Relaxed surfaces of Ge7Si9 (P1)

Miller indices refer to the conventional cell with roughly a = 6.8 Å, b = 10.4 Å, c = 10.4 Å, alpha = 98.2°, beta = 102.6°, gamma = 102.6°. A slab's termination, or an adsorbate's site, needn't be the most stable one. Unless it was free, the lattice is the bulk crystal's, which may come from another functional.

A (001) slab (28 Ge and 36 Si atoms), relaxed in r2SCAN with the first 38 atoms held:
64
Lattice="6.7779 0 0 -2.2555 10.1067 0 0 0 33.6433" pbc="T T F"
Ge 2.299 3.562 11.311
Si 4.549 8.598 11.286
Si 4.573 4.035 11.938
Si 0.015 9.095 11.861
Si 5.684 2.019 12.511
Ge 1.171 7.084 12.515
Si 1.126 2.539 13.139
Si 3.457 7.576 13.119
Ge 2.299 0.518 13.712
Si 4.571 5.576 13.725
Si 4.581 0.976 14.319
Si 0.016 6.045 14.367
Si 3.415 9.082 14.933
Si 1.133 4.046 14.953
Ge 3.403 4.541 15.549
Ge -1.112 9.57 15.602
Ge 4.556 2.484 16.181
Si 0.016 7.536 16.194
Ge 2.268 8.076 16.791
Ge 0.065 3.031 16.852
Si 1.152 0.984 17.456
Ge 3.404 6.03 17.486
Ge 3.391 1.505 18.086
Ge -1.06 6.553 18.1
Si 0.056 4.529 18.737
Ge 2.271 9.559 18.732
Ge -2.194 10.078 19.33
Si 2.262 5.066 19.365
Ge 3.423 3.054 19.979
Si -1.067 8.06 19.973
Si 5.702 3.55 20.551
Si 1.153 8.563 20.608
Ge 0.045 1.537 21.213
Si 2.295 6.573 21.188
Si 2.318 2.01 21.84
Si 4.539 7.071 21.763
Ge -1.083 5.059 22.418
Si 1.174 10.101 22.413
Ge 1.812 4.817 7.002
Ge -1.509 8.853 7.603
Ge -0.658 3.485 7.974
Si 3.644 3.533 7.981
Ge 0.686 8.418 8.588
Ge 0.213 1.167 8.72
Si 2.199 6.515 8.761
Ge 2.451 1.983 9.415
Si 4.465 7.194 9.362
Ge 5.606 5.06 9.984
Si 3.565 0.009 10.122
Si 1.124 5.57 10.649
Si 5.782 0.507 10.707
Si 1.18 5.61 23.033
Si 5.654 0.479 23.052
Si 2.196 3.535 23.617
Ge 4.595 8.569 23.722
Si 4.437 4.003 24.215
Si 0.137 9.097 24.306
Si 5.304 1.945 24.864
Si 1.312 7.019 24.94
Ge 2.823 1.201 25.493
Si 4.945 5.796 25.614
Ge 0.841 2.874 25.655
Ge 3.512 7.733 25.854
Ge 0.302 5.416 26.596

A (001) slab (28 Ge and 36 Si atoms), relaxed in r2SCAN with the first 36 atoms held:
64
Lattice="6.7779 0 0 -2.2555 10.1067 0 0 0 33.1001" pbc="T T F"
Si 4.573 4.035 11.334
Si 0.015 9.095 11.256
Si 5.684 2.019 11.907
Ge 1.171 7.084 11.911
Si 1.126 2.539 12.535
Si 3.457 7.576 12.515
Ge 2.299 0.518 13.108
Si 4.571 5.576 13.121
Si 4.581 0.976 13.715
Si 0.016 6.045 13.763
Si 1.133 4.046 14.348
Si 3.415 9.082 14.329
Ge 3.403 4.541 14.945
Ge -1.112 9.57 14.998
Ge 4.556 2.484 15.577
Si 0.016 7.536 15.59
Ge 0.065 3.031 16.248
Ge 2.268 8.076 16.187
Si 1.152 0.984 16.852
Ge 3.404 6.03 16.882
Ge 3.391 1.505 17.482
Ge -1.06 6.553 17.496
Si 0.056 4.529 18.132
Ge 2.271 9.559 18.128
Ge -2.194 10.078 18.726
Si 2.262 5.066 18.761
Ge 3.423 3.054 19.374
Si -1.067 8.06 19.369
Si 5.702 3.55 19.947
Si 1.153 8.563 20.004
Ge 0.045 1.537 20.608
Si 2.295 6.573 20.584
Si 2.318 2.01 21.236
Si 4.539 7.071 21.159
Ge -1.083 5.059 21.813
Si 1.174 10.101 21.809
Si 3.002 3.831 7.015
Ge -1.443 8.644 6.951
Ge 5.172 3.224 7.848
Ge 0.813 8.196 7.916
Ge 0.059 1.155 8.071
Si 2.436 6.237 8.18
Ge 2.316 2.09 8.724
Si 4.563 7.137 8.813
Ge -1.046 5.066 9.428
Si 1.221 10.094 9.421
Si 5.689 0.477 10.101
Si 1.213 5.546 10.075
Ge 2.307 3.519 10.729
Si 4.549 8.578 10.693
Si 5.646 0.539 22.421
Si 1.198 5.584 22.409
Si 2.277 3.565 23.01
Ge 4.549 8.617 22.997
Si 4.489 4.007 23.701
Si 0.042 9.063 23.661
Si 5.611 1.949 24.308
Si 1.148 7.006 24.296
Ge 1.037 2.847 24.972
Ge 3.35 7.822 25.02
Si 4.942 5.853 25.132
Ge 2.71 0.818 25.21
Ge 0.335 5.444 26.1
Ge 4.945 0.351 26.173

A (010) slab (28 Ge and 36 Si atoms), relaxed in r2SCAN with the first 38 atoms held:
64
Lattice="6.7779 0 0 2.2546 10.107 0 0 0 33.6235" pbc="T T F"
Ge 1.194 0.431 11.24
Si 5.712 5.517 11.245
Si 2.271 2.496 11.821
Si 6.804 7.517 11.879
Ge 4.523 2.019 12.47
Si 2.27 7.054 12.481
Si 5.67 4.04 13.084
Si 3.442 9.005 13.092
Ge 1.143 3.483 13.696
Si 5.662 8.484 13.712
Ge 4.526 0.414 14.312
Ge 2.298 5.546 14.351
Si 4.58 5.043 14.921
Ge 2.315 10.04 14.94
Si 1.151 1.971 15.557
Si 5.683 7.023 15.58
Ge 3.39 1.458 16.194
Si 7.903 6.512 16.216
Ge 4.555 3.521 16.772
Ge 2.298 8.509 16.852
Ge 6.842 2.973 17.442
Si 4.572 7.989 17.441
Si 1.132 5.037 18.055
Ge 5.677 10.022 18.09
Ge 3.402 4.552 18.66
Si 7.955 9.56 18.691
Si 6.833 1.427 19.287
Si 4.57 6.547 19.308
Si 2.261 0.918 19.938
Si 6.793 6.012 19.897
Ge 3.403 2.953 20.507
Ge 7.948 8.034 20.544
Ge 5.717 2.456 21.142
Si 3.456 7.541 21.147
Si 6.793 4.521 21.723
Si 4.548 9.542 21.78
Ge 2.267 4.043 22.372
Si 6.792 9.078 22.383
Ge 4.262 5.816 7.079
Ge 7.807 8.214 7.837
Si 3.725 3.378 8.03
Si 6.393 6.261 8.05
Ge 1.866 1.702 8.116
Ge 6.013 2.437 8.734
Si 3.268 7.497 8.659
Si 4.503 9.547 9.291
Si 6.934 4.506 9.464
Si 6.737 8.959 9.923
Si 2.398 3.978 10.013
Ge 5.647 0.877 10.593
Ge 3.45 6.086 10.631
Si 5.584 0.951 22.983
Si 3.463 6.062 22.985
Si 1.018 0.443 23.545
Ge 5.722 5.491 23.679
Ge 2.096 2.439 24.24
Ge 6.93 7.666 24.372
Ge 4.34 1.657 24.927
Si 2.512 7 24.934
Si 3.937 8.913 25.035
Si 5.205 3.943 25.594
Ge 0.933 4.01 25.768
Si 5.995 9.396 25.932
Ge 2.96 5.257 26.665

A (011) slab (28 Ge and 36 Si atoms), relaxed in r2SCAN with the first 32 atoms held:
64
Lattice="6.7779 0 0 -0.0009 15.6598 0 0 0 24.3603" pbc="T T F"
Ge 2.3 3.876 10.137
Si 5.675 1.907 10.176
Si 5.655 5.862 10.173
Si 2.316 7.823 10.189
Ge 5.694 9.757 10.206
Si 2.294 11.707 10.21
Si 5.71 13.627 10.21
Ge 2.27 15.573 10.196
Ge 1.147 5.869 10.948
Ge 1.136 1.912 10.993
Ge 4.587 3.875 11.002
Si 4.539 7.781 10.983
Si 1.201 9.757 10.984
Si 4.538 11.729 10.97
Si 1.152 13.616 11.02
Ge 4.583 15.597 10.987
Si 4.539 7.781 13.341
Si 1.159 9.776 13.342
Ge 1.168 1.915 13.439
Si 4.579 3.844 13.41
Ge 1.148 5.797 13.39
Ge 4.566 11.743 13.372
Si 1.173 13.665 13.39
Ge 4.566 15.62 13.436
Ge 0.013 7.821 14.145
Si 0.07 11.714 14.132
Si 3.446 1.938 14.197
Si 0.007 3.862 14.236
Ge 3.462 5.814 14.196
Ge 3.411 9.731 14.169
Si 3.393 13.671 14.206
Si 0.062 15.589 14.221
Ge 0.008 3.94 6.498
Ge 3.352 13.528 6.526
Ge 3.374 9.778 6.6
Si 3.353 1.955 7.429
Si 3.411 5.844 7.479
Ge 0.03 7.802 7.497
Si 6.765 15.604 7.49
Si 0.098 11.656 7.569
Ge 5.703 2.046 7.733
Si 2.145 3.913 7.688
Si 5.529 9.776 7.742
Ge 5.537 13.601 7.75
Ge 2.333 15.495 7.692
Si 5.71 5.721 7.788
Si 2.389 7.902 7.817
Si 2.399 11.669 7.825
Si 0.004 0.116 16.613
Ge 3.587 1.912 16.646
Si 6.767 3.719 16.627
Si 3.358 5.915 16.64
Si 3.24 9.718 16.61
Ge 0.197 11.682 16.571
Si 3.317 13.539 16.577
Ge 0.173 7.713 16.666
Si 2.293 3.877 16.943
Si 5.655 5.743 16.881
Ge 5.586 9.702 16.867
Ge 5.666 13.701 16.895
Si 2.296 15.596 16.907
Si 5.748 1.905 17.774
Ge 2.357 11.659 17.825
Ge 2.369 7.791 17.852

A (100) slab (28 Ge and 36 Si atoms), relaxed in r2SCAN with the first 32 atoms held:
64
Lattice="10.3553 0 0 -1.4852 10.2484 0 0 0 24.3305" pbc="T T F"
Ge 3.691 7.261 10.14
Ge 7.388 8.548 10.133
Ge 0.73 9.886 10.143
Si 5.936 0.958 10.158
Si 9.592 2.241 10.168
Si 2.942 3.507 10.205
Si 6.641 4.729 10.203
Si -0.045 5.977 10.183
Ge 10.32 0.092 10.949
Si 8.12 6.408 10.948
Ge 3.72 1.371 10.987
Si 7.401 2.626 10.975
Si 0.732 3.894 10.977
Si 4.446 5.147 10.989
Ge 1.433 7.697 10.957
Ge 5.144 9.049 10.953
Si 7.397 2.589 13.344
Si 0.757 3.913 13.342
Si 4.42 5.182 13.349
Ge 8.106 6.461 13.346
Ge 10.322 0.058 13.393
Si 3.708 1.324 13.388
Ge 1.468 7.74 13.401
Ge 5.15 9.031 13.403
Si 2.226 5.579 14.132
Si 5.875 6.863 14.134
Si 8.108 0.509 14.197
Ge 1.5 1.794 14.192
Ge 5.183 3.044 14.18
Ge 8.884 4.285 14.17
Si -0.767 8.165 14.152
Si 2.932 9.479 14.194
Si 6.421 7.564 6.475
Ge 1.949 2.35 6.625
Si 9.471 4.831 6.633
Ge 3.421 10.14 6.583
Ge 7.277 5.472 7.167
Si 4.295 8.029 7.282
Si 2.761 0.295 7.626
Ge -0.248 8.778 7.598
Ge 8.624 1.092 7.698
Si -0.19 2.836 7.666
Si 7.725 9.009 7.823
Si 6.273 1.459 7.905
Ge 3.417 3.977 7.901
Si 2.873 6.327 7.881
Ge 0.443 6.447 7.875
Si 5.836 3.804 8.007
Si 8.166 0.398 16.589
Si 5.055 2.932 16.616
Si 8.773 4.059 16.614
Ge 2.193 5.61 16.554
Ge 5.813 6.958 16.579
Ge -0.906 8.28 16.59
Si 2.828 9.319 16.58
Si 1.262 1.573 16.693
Si 5.882 0.747 16.756
Si 2.742 3.315 16.76
Si 6.542 4.722 16.805
Ge -0.203 5.978 16.818
Si 9.5 2.065 17.595
Ge 3.626 7.296 17.721
Ge 0.718 9.819 17.673
Ge 7.284 8.582 17.776

A (-111) slab (28 Ge and 36 Si atoms), relaxed in r2SCAN with the first 32 atoms held:
64
Lattice="11.0724 0 0 -0.0008 11.073 0 0 0 23.6406" pbc="T T F"
Si 8.317 2.856 9.701
Si 8.293 8.362 9.747
Ge 11.067 0.006 9.758
Ge 5.562 0.082 9.775
Ge 2.768 2.856 9.781
Si 0.004 5.563 9.754
Si 5.551 5.65 9.754
Si 2.762 8.342 9.813
Si 4.138 1.441 11.14
Ge 9.664 1.465 11.121
Ge 6.955 4.246 11.109
Si 4.164 6.985 11.142
Ge 9.713 6.988 11.139
Si 6.924 9.707 11.126
Si 1.386 4.261 11.15
Si 1.381 9.702 11.158
Ge 8.304 0.005 12.531
Ge 2.747 0.058 12.518
Ge 5.528 2.824 12.495
Ge 0.014 2.864 12.544
Si 2.752 5.643 12.494
Si 8.338 5.598 12.531
Si 5.546 8.359 12.483
Si 0.023 8.372 12.555
Si 1.35 1.419 13.917
Ge 6.898 1.417 13.941
Ge 4.118 4.241 13.883
Si 9.695 4.259 13.91
Si 1.402 6.992 13.893
Ge 6.959 7.015 13.885
Ge 4.18 9.719 13.921
Si 9.725 9.735 13.924
Ge 8.691 0.405 6.812
Si 3.129 6.012 6.849
Ge 0.194 8.607 6.807
Si 7.851 5.124 6.975
Ge 4.861 7.551 7.526
Ge 1.883 10.332 7.476
Si 10.227 2.151 7.589
Si 6.269 3.504 7.638
Ge 1.345 1.512 8.225
Si 7.042 1.418 8.325
Ge 4.137 4.333 8.304
Si 9.614 4.271 8.321
Ge 1.423 7 8.346
Ge 4.11 9.732 8.321
Si 9.682 9.761 8.329
Si 7.003 6.863 8.353
Si 0.01 5.653 15.263
Si 2.705 8.293 15.319
Si 8.271 8.505 15.329
Si 0.071 11.018 15.316
Si 5.579 0.089 15.396
Ge 2.836 2.718 15.378
Ge 8.339 2.876 15.409
Ge 5.426 5.708 15.409
Si 9.036 0.676 15.999
Si 6.14 3.524 16.063
Ge 2.11 4.929 16.158
Ge 10.374 7.755 16.164
Si 4.647 1.844 16.713
Si 7.382 10.241 16.654
Si 3.675 6.674 16.808
Ge 1.103 9.394 16.873

A (1-31) slab (56 Ge and 72 Si atoms), relaxed in r2SCAN with the first 64 atoms held:
128
Lattice="13.555 0 0 0.0012 15.6586 0 0 0 24.3513" pbc="T T F"
Si 0.02 3.898 10.146
Si 3.429 1.877 10.206
Si 10.158 1.899 10.161
Ge 6.83 3.824 10.161
Ge 10.209 5.777 10.166
Ge 3.386 5.865 10.197
Si 0.022 7.774 10.177
Si 6.81 7.799 10.187
Ge 3.38 9.745 10.155
Ge 10.238 9.748 10.203
Si 0.038 11.665 10.213
Si 6.772 11.736 10.165
Si 3.424 13.638 10.169
Si 10.189 13.701 10.192
Ge 0.062 15.618 10.196
Ge 6.8 15.593 10.17
Si 12.48 5.826 10.946
Si 5.656 1.889 10.965
Ge 12.424 1.954 10.952
Ge 2.271 3.837 10.988
Si 9.082 3.823 11
Ge 5.7 5.839 10.965
Si 2.234 7.806 11.002
Ge 9.056 7.767 11.01
Si 12.503 9.722 10.998
Ge 5.688 9.761 10.988
Si 2.275 11.721 10.955
Ge 9.044 11.743 10.952
Si 5.644 13.637 10.988
Ge 12.446 13.624 11.004
Si 2.34 15.587 10.955
Si 9.077 15.625 10.978
Si 9.06 15.642 13.342
Ge 5.693 1.862 13.361
Ge 12.424 1.95 13.393
Si 2.293 3.884 13.383
Si 9.061 3.859 13.373
Ge 5.722 5.833 13.398
Ge 12.419 5.83 13.351
Si 2.256 7.821 13.361
Si 9.077 7.75 13.409
Si 12.463 9.723 13.365
Si 5.672 9.786 13.388
Ge 2.283 11.678 13.365
Ge 9.101 11.703 13.392
Si 5.643 13.642 13.357
Si 12.469 13.621 13.402
Ge 2.315 15.567 13.357
Si 7.963 1.911 14.142
Ge 4.528 7.828 14.148
Ge 7.908 13.697 14.148
Ge 1.183 1.923 14.161
Ge 4.54 3.852 14.205
Si 11.273 3.891 14.198
Ge 1.172 5.846 14.183
Si 7.986 5.807 14.194
Si 11.313 7.806 14.151
Si 1.127 9.722 14.184
Ge 7.929 9.709 14.2
Si 4.56 11.71 14.174
Si 11.378 11.672 14.151
Si 1.141 13.633 14.161
Si 4.567 15.567 14.196
Ge 11.31 15.581 14.184
Ge 4.585 3.815 6.466
Ge 11.298 3.806 6.53
Ge 1.124 9.685 6.521
Ge 7.82 9.82 6.512
Ge 1.194 13.571 6.51
Ge 7.831 13.581 6.536
Si 1.118 1.921 7.449
Si 7.909 1.865 7.449
Si 7.923 5.765 7.433
Ge 11.322 7.737 7.426
Si 1.098 5.795 7.472
Si 4.508 7.792 7.491
Si 11.393 11.688 7.534
Si 4.543 15.54 7.513
Si 11.285 15.61 7.493
Si 4.566 11.664 7.556
Si 6.695 3.823 7.707
Ge 3.451 5.696 7.665
Si 10.223 5.652 7.718
Si 3.266 9.736 7.697
Ge 10.026 9.767 7.674
Ge 10.031 13.623 7.735
Ge 0.084 15.478 7.679
Si 6.852 15.474 7.726
Ge 3.47 1.977 7.755
Si 10.21 1.991 7.773
Si 13.424 3.852 7.755
Si 0.116 7.868 7.805
Ge 6.862 7.869 7.756
Ge 0.184 11.648 7.764
Si 6.869 11.694 7.785
Si 3.298 13.6 7.773
Si 4.476 0.072 16.59
Si 11.446 0.17 16.628
Ge 8.087 1.957 16.59
Si 4.438 3.864 16.649
Si 11.184 3.897 16.574
Si 1.322 5.846 16.637
Si 8.109 5.803 16.591
Ge 11.261 7.644 16.603
Si 1.08 9.853 16.564
Si 4.718 11.74 16.557
Ge 11.52 11.7 16.6
Ge 1.071 13.621 16.607
Ge 1.259 1.805 16.678
Ge 4.535 7.629 16.665
Si 7.896 9.842 16.655
Ge 7.867 13.562 16.66
Ge 0.001 3.876 16.84
Si 6.751 3.913 16.791
Si 0.067 7.785 16.848
Si 3.429 13.662 16.788
Si 6.784 15.651 16.832
Si 6.892 7.768 16.878
Ge 3.436 9.771 16.923
Si 10.204 9.751 16.883
Ge 10.279 13.794 16.875
Si 3.474 1.944 17.613
Si 10.215 5.752 17.699
Si 0.119 11.679 17.722
Ge 0.033 15.592 17.744
Ge 10.283 1.967 17.784
Ge 3.435 5.744 17.866
Ge 6.786 11.662 17.868

A (101) slab (42 Ge and 54 Si atoms), relaxed in r2SCAN with the first 39 atoms held:
96
Lattice="10.3553 0 0 -0.0089 13.555 0 0 0 28.3285" pbc="T T F"
Si 8.099 9.074 11.182
Ge 7.388 4.524 11.389
Si 7.389 11.31 11.41
Ge 1.433 3.385 11.714
Ge 1.491 10.209 11.782
Ge 0.73 5.699 12.028
Si 0.748 12.479 12.032
Ge 5.144 4.579 12.348
Ge 5.174 11.317 12.362
Si 4.42 0.039 12.637
Si 4.451 6.857 12.663
Ge 8.875 12.416 12.938
Ge 8.835 5.72 12.953
Ge 8.106 1.169 13.238
Si 8.107 7.984 13.277
Si 2.226 0.02 13.515
Ge 2.235 6.83 13.59
Ge 1.468 2.27 13.889
Si 1.457 9.082 13.907
Si 5.875 1.152 14.122
Si 5.915 7.942 14.171
Ge 5.15 3.408 14.5
Si 5.156 10.161 14.481
Si 9.588 2.291 14.751
Si 9.602 9.059 14.77
Ge 8.837 4.538 15.092
Si 8.825 11.271 15.053
Si 2.932 3.43 15.408
Si 2.961 10.159 15.372
Ge 2.206 12.424 15.62
Si 2.223 5.656 15.685
Si 6.635 11.291 15.93
Si 6.622 4.557 16.014
Ge 5.911 0.007 16.221
Si 5.912 6.792 16.243
Ge 10.303 12.423 16.546
Ge 0.014 5.691 16.615
Ge 9.609 1.182 16.861
Si 9.627 7.961 16.865
Ge 3.591 1.412 7.14
Ge 2.279 9.308 7.225
Ge 6.063 2.084 7.409
Ge 7.478 9.101 7.365
Ge 10.211 3.113 7.833
Si 2.278 3.157 7.912
Ge 10.025 9.949 7.946
Si 5.782 4.205 8.341
Si 6.106 10.836 8.288
Si 3.599 4.925 8.575
Ge 3.661 11.066 8.628
Ge 9.667 5.288 8.811
Ge 2.858 7.238 8.883
Si 9.639 12.076 8.888
Si 3.048 13.462 8.969
Si 7.35 5.692 9.253
Si 7.378 12.504 9.33
Si 6.592 1.169 9.61
Ge 6.661 8.014 9.587
Si 0.824 0 9.882
Si 0.724 6.871 9.918
Si 10.316 2.237 10.157
Ge 10.271 9.096 10.286
Si 4.428 1.073 10.523
Si 4.419 7.977 10.569
Ge 3.687 3.422 10.693
Si 3.721 10.174 10.871
Si 8.122 2.237 11.064
Ge 3.692 6.812 17.126
Ge 3.658 0.053 17.226
Si 2.943 9.048 17.41
Si 2.947 2.388 17.494
Ge 7.421 7.854 17.74
Ge 7.375 1.102 17.964
Ge 6.683 10.186 18.106
Si 6.583 3.485 18.192
Si 0.796 9.037 18.329
Ge 0.737 2.358 18.482
Ge 10.314 11.285 18.722
Si 10.233 4.678 18.805
Si 4.363 3.453 19.048
Si 4.429 9.878 19.001
Si 7.936 5.147 19.262
Si 3.645 5.732 19.309
Ge 3.789 12.181 19.383
Si 1.55 12.77 19.724
Si 1.388 6.193 19.772
Si 8.17 11.024 19.805
Si 7.292 7.264 20.11
Si 5.307 0.257 20.18
Ge 7.693 13.514 20.297
Si 4.862 7.468 20.364
Si 1.549 1.318 20.51
Ge 0.954 8.32 20.678
Si 3.879 1.93 20.777
Ge 3.474 9.191 21.316
Ge 8.704 9.01 21.385

A (11-3) slab (56 Ge and 72 Si atoms), relaxed in r2SCAN with the first 64 atoms held:
128
Lattice="13.5554 0 0 -0.0024 15.6586 0 0 0 24.378" pbc="T T F"
Ge 10.137 5.91 10.146
Si 6.786 0.016 10.214
Si 13.537 0.007 10.231
Ge 3.34 1.964 10.218
Si 10.132 1.958 10.196
Si 13.528 3.945 10.189
Ge 6.752 3.955 10.158
Si 3.347 5.952 10.174
Ge 0.003 7.92 10.178
Si 6.727 7.908 10.174
Si 3.379 9.849 10.192
Ge 10.162 9.881 10.185
Si 6.756 11.799 10.201
Ge 13.54 11.81 10.204
Ge 3.376 13.743 10.238
Si 10.149 13.76 10.235
Si 5.624 9.851 10.941
Si 2.199 0.023 11.037
Si 9.021 0.033 10.984
Ge 5.642 1.96 11.031
Ge 12.4 1.983 10.98
Ge 9.034 3.915 11.023
Ge 2.224 3.991 11.007
Ge 5.6 5.949 10.993
Ge 12.425 5.905 10.976
Si 2.276 7.9 10.953
Ge 8.983 7.891 10.992
Si 12.41 9.854 11.017
Si 2.254 11.766 11.014
Si 9 11.835 10.97
Si 5.664 13.747 10.98
Si 12.383 13.765 11.022
Ge 5.621 9.825 13.341
Si 2.241 0.055 13.397
Ge 9.025 0.066 13.4
Si 5.635 2.016 13.431
Ge 12.417 1.999 13.433
Si 2.269 3.931 13.409
Si 9.02 3.922 13.427
Si 5.615 5.872 13.392
Ge 12.379 5.879 13.414
Ge 2.235 7.87 13.354
Si 9.012 7.859 13.384
Si 12.385 9.866 13.37
Si 2.211 11.823 13.37
Ge 9.042 11.835 13.373
Ge 5.645 13.796 13.381
Si 12.417 13.764 13.388
Si 11.315 11.815 14.149
Si 1.107 13.766 14.137
Si 11.295 0.022 14.21
Si 4.485 0.091 14.166
Si 1.15 2.003 14.176
Si 7.869 2.021 14.218
Si 4.504 3.948 14.179
Si 11.238 3.937 14.232
Ge 1.126 5.875 14.227
Ge 7.883 5.897 14.176
Ge 4.517 7.83 14.219
Ge 11.262 7.906 14.202
Ge 7.908 9.82 14.172
Ge 1.083 9.864 14.189
Ge 4.466 11.806 14.188
Si 7.893 13.769 14.213
Ge 1.037 1.944 6.47
Ge 7.795 13.713 6.528
Si 7.817 1.982 6.597
Ge 4.502 7.891 6.568
Si 11.284 7.9 6.611
Si 1.041 13.728 6.618
Ge 4.54 3.987 7.423
Si 7.895 5.925 7.442
Ge 1.108 5.968 7.401
Si 1.094 9.849 7.439
Ge 7.887 9.817 7.406
Si 4.536 0.019 7.522
Ge 11.307 0.03 7.475
Si 11.227 4.023 7.498
Si 4.488 11.735 7.526
Si 11.312 11.746 7.493
Ge 3.214 1.973 7.699
Ge 9.945 2.041 7.747
Si 6.892 3.846 7.718
Si 10.197 6.085 7.682
Si 13.375 7.935 7.725
Si 10.245 9.703 7.726
Ge 3.21 13.718 7.697
Ge 0.153 0.003 7.79
Ge 6.88 0.049 7.766
Ge 0.014 3.834 7.759
Si 3.453 6.069 7.798
Si 6.627 7.839 7.794
Si 3.395 9.707 7.793
Si 0.058 11.9 7.752
Si 6.789 11.891 7.819
Ge 9.969 13.68 7.775
Ge 1.063 1.906 16.629
Si 7.855 2.166 16.616
Si 11.285 3.981 16.632
Ge 4.598 4.125 16.641
Si 11.236 8.003 16.641
Si 1.264 9.809 16.645
Si 4.295 11.787 16.62
Ge 11.099 11.789 16.595
Si 8.017 13.788 16.593
Ge 1.169 13.873 16.588
Ge 4.442 15.617 16.617
Si 11.308 15.617 16.573
Ge 7.819 5.807 16.708
Si 1.281 5.967 16.695
Si 4.337 7.872 16.675
Ge 8.004 9.81 16.683
Si 6.802 0.102 16.78
Si 3.42 2.091 16.825
Ge 13.51 11.792 16.809
Si 10.165 1.951 16.858
Si 0.042 4.023 16.875
Si 6.644 7.873 16.86
Si 13.548 7.885 16.871
Ge 6.648 11.837 16.853
Si 10.166 5.981 17
Si 3.412 5.952 17.701
Ge 13.444 0.014 17.773
Si 6.747 3.919 17.776
Ge 3.408 9.836 17.777
Ge 3.352 13.698 17.8
Ge 10.159 13.802 17.752
Ge 10.203 9.839 17.888

A (10-1) slab (56 Ge and 72 Si atoms), relaxed in r2SCAN with the first 44 atoms held:
128
Lattice="10.3553 0 0 4.4324 21.3394 0 0 0 26.2205" pbc="T T F"
Si 5.936 4.611 11.16
Si 4.42 9.905 11.186
Si 13.33 15.28 11.16
Si 11.814 20.574 11.186
Si 5.187 0.022 11.574
Ge 3.72 5.439 11.577
Si 2.226 10.692 11.574
Ge 11.114 16.108 11.577
Ge 2.215 3.545 11.94
Si 11.112 8.884 11.939
Ge 9.609 14.215 11.94
Si 8.15 19.554 11.939
Ge 10.32 4.391 12.313
Ge 7.358 15.061 12.313
Ge 8.884 9.678 12.379
Ge 5.923 20.348 12.379
Ge 8.873 2.468 12.733
Si 7.397 7.826 12.735
Ge 5.911 13.138 12.733
Si 4.436 18.495 12.735
Ge 6.629 3.36 13.089
Ge 5.183 8.69 13.131
Ge 3.668 14.03 13.089
Ge 12.576 19.36 13.131
Ge 5.176 1.441 13.509
Si 3.708 6.839 13.528
Ge 12.57 12.111 13.509
Si 11.102 17.508 13.528
Ge 2.918 2.28 13.902
Ge 11.855 7.696 13.89
Ge 10.312 12.949 13.902
Ge 8.893 18.366 13.89
Si 1.44 0.439 14.313
Ge 10.322 5.828 14.29
Si 8.834 11.108 14.313
Ge 7.361 16.498 14.29
Si 9.605 1.242 14.667
Si 8.108 6.671 14.663
Si 6.644 11.912 14.667
Si 5.146 17.341 14.663
Ge 6.635 4.813 15.062
Si 5.165 10.121 15.076
Ge 3.674 15.483 15.062
Si 12.559 20.791 15.076
Ge 9.032 0.468 7.089
Ge 4.405 16.486 7.176
Ge 4.442 0.095 7.439
Ge 4.12 10.39 7.459
Ge 10.343 16.192 7.47
Si 5.737 5.226 7.679
Ge 1.752 3.242 7.795
Si 10.433 8.408 7.908
Si 12.707 15.502 7.944
Ge 11.33 20.776 7.862
Ge 3.468 5.053 8.247
Ge 12.128 10.185 8.228
Ge 8.646 14.547 8.42
Si 6.176 14.856 8.419
Si 4.903 20.244 8.415
Si 7.273 19.875 8.498
Si 8.324 8.937 8.838
Ge 4.953 12.687 8.803
Ge 8.335 2.27 8.851
Si 10.097 3.924 8.923
Si 6.469 7.389 8.882
Si 14.108 18.201 8.924
Si 6.088 3.343 9.181
Si 4.436 8.626 9.244
Si 11.893 19.014 9.342
Si 2.891 13.755 9.355
Ge 4.546 1.408 9.612
Si 10.272 17.337 9.644
Si 2.945 6.838 9.693
Ge 11.662 12.028 9.717
Si 2.238 2.161 9.973
Si 11.06 7.494 10.028
Si 9.401 12.787 9.962
Si 8.031 18.139 9.991
Ge 7.994 10.843 10.336
Ge 0.773 0.269 10.412
Si 9.605 5.671 10.389
Si 6.598 16.249 10.377
Si 8.874 1.038 10.843
Si 5.815 11.718 10.807
Si 7.398 6.424 10.85
Si 4.449 17.09 10.859
Si 5.933 0.249 15.443
Si 4.445 5.655 15.427
Si 2.975 10.917 15.408
Si 11.8 16.295 15.381
Ge 10.318 14.464 15.804
Si 8.821 19.818 15.828
Ge 2.999 3.781 15.925
Si 11.96 9.088 15.855
Si 9.768 9.99 16.226
Si 6.605 20.598 16.247
Si 11.12 4.733 16.326
Si 8.1 15.332 16.255
Si 8.244 8.203 16.505
Si 4.997 18.848 16.548
Ge 9.535 2.939 16.551
Ge 6.684 13.383 16.588
Si 6.033 8.823 16.859
Si 4.377 14.03 16.921
Si 7.27 3.678 17.045
Si 13.1 19.595 17.056
Si 6.178 1.563 17.392
Si 3.762 1.976 17.398
Si 4.777 6.919 17.369
Si 2.91 12.206 17.354
Si 11.78 17.524 17.372
Ge 9.411 18.071 17.376
Si 9.4 11.8 17.769
Si 11.218 13.388 17.781
Ge 10.142 1.07 17.942
Ge 2.569 8.06 17.874
Ge 8.794 6.438 18.005
Ge 5.727 17.189 18.096
Si 2.175 0.455 18.298
Si 5.601 10.595 18.28
Ge 11.25 6.026 18.47
Ge 3.783 15.753 18.47
Si 8.093 0.05 18.586
Ge 8.068 16.36 18.556
Ge 6.624 5.462 18.7
Ge 7.278 12.346 18.84
Ge 3.352 10.391 19.023
Ge 11.765 15.618 19.173
